Relaxed structures: Fm-3m Th(100) on Fm-3m PaAs(100)

5 cells of Th(100) on 4 of PaAs(100), with [031] along [011]; the film is strained by +2.7% and +2.7% in the plane and −2.2% along its normal. The learned potential PET-MAD placed the film on the substrate, for up to three pairs of terminations. DFT then relaxed up to 6 Å on each side of the interface, with the rest of the substrate held and the rest of the film rigid, and the same atoms of each slab alone.

The interface (As16Pa16Th25), relaxed in r2SCAN+rVV10:
57
Lattice="8.1564 0 0 0 8.1564 0 0 0 33.6" pbc="T T F"
As 0.005 4.049 6.505
As 4.083 4.049 6.505
As 0.005 8.127 6.505
As 4.083 8.127 6.505
Pa 2.049 2.017 6.875
Pa 6.127 2.017 6.875
Pa 2.049 6.095 6.875
Pa 6.127 6.095 6.875
Pa 0.011 0 9.506
Pa 4.089 0 9.506
Pa 0.011 4.078 9.506
Pa 4.089 4.078 9.506
As 2.045 2.04 9.614
As 6.124 2.04 9.614
As 2.045 6.118 9.614
As 6.124 6.118 9.614
As 4.085 0.001 12.382
Pa 6.129 2.04 12.382
As 0.016 4.081 12.383
As 4.089 4.084 12.381
As 0.013 8.153 12.381
Pa 2.05 2.041 12.481
Pa 6.128 6.119 12.481
Pa 2.051 6.118 12.592
Pa 0.048 0.04 15.232
As 6.13 2.041 15.166
Pa 4.054 4.045 15.232
Pa 8.133 4.116 15.235
Pa 4.128 8.122 15.233
As 2.053 2.04 15.42
As 6.131 6.12 15.421
As 2.052 6.12 15.821
Th 1.289 3.737 17.948
Th 4.426 5.362 17.947
Th 7.832 6.874 17.949
Th 2.817 0.347 17.951
Th 6.133 2.039 18.042
Th 0.44 1.22 20.497
Th 3.667 2.861 20.495
Th 6.95 4.506 20.498
Th 2.053 6.119 20.497
Th 5.313 7.73 20.499
Th 2.869 0.409 22.968
Th 6.132 2.04 22.968
Th 1.238 3.671 22.968
Th 4.5 5.302 22.968
Th 7.763 6.934 22.968
Th 0.422 1.224 25.188
Th 3.685 2.856 25.188
Th 6.947 4.487 25.188
Th 2.053 6.118 25.188
Th 5.316 7.75 25.188
Th 2.87 0.413 27.4
Th 6.132 2.044 27.4
Th 1.238 3.676 27.4
Th 4.501 5.307 27.4
Th 7.763 6.938 27.4

The strained slab of Fm-3m Th(100) alone (Th25), relaxed in r2SCAN+rVV10:
25
Lattice="8.1564 0 0 0 8.1564 0 0 0 22.4" pbc="T T F"
Th 2.889 0.419 6.421
Th 6.152 2.05 6.421
Th 1.258 3.682 6.421
Th 4.521 5.313 6.421
Th 7.783 6.944 6.421
Th 0.443 1.235 8.727
Th 3.705 2.866 8.727
Th 6.968 4.498 8.727
Th 2.074 6.129 8.727
Th 5.336 7.76 8.727
Th 2.889 0.419 11.208
Th 6.152 2.05 11.208
Th 1.258 3.682 11.208
Th 4.521 5.313 11.208
Th 7.783 6.944 11.208
Th 0.442 1.235 13.428
Th 3.705 2.866 13.428
Th 6.968 4.497 13.428
Th 2.074 6.129 13.428
Th 5.336 7.76 13.428
Th 2.89 0.423 15.641
Th 6.152 2.055 15.641
Th 1.259 3.686 15.641
Th 4.521 5.317 15.641
Th 7.784 6.949 15.641
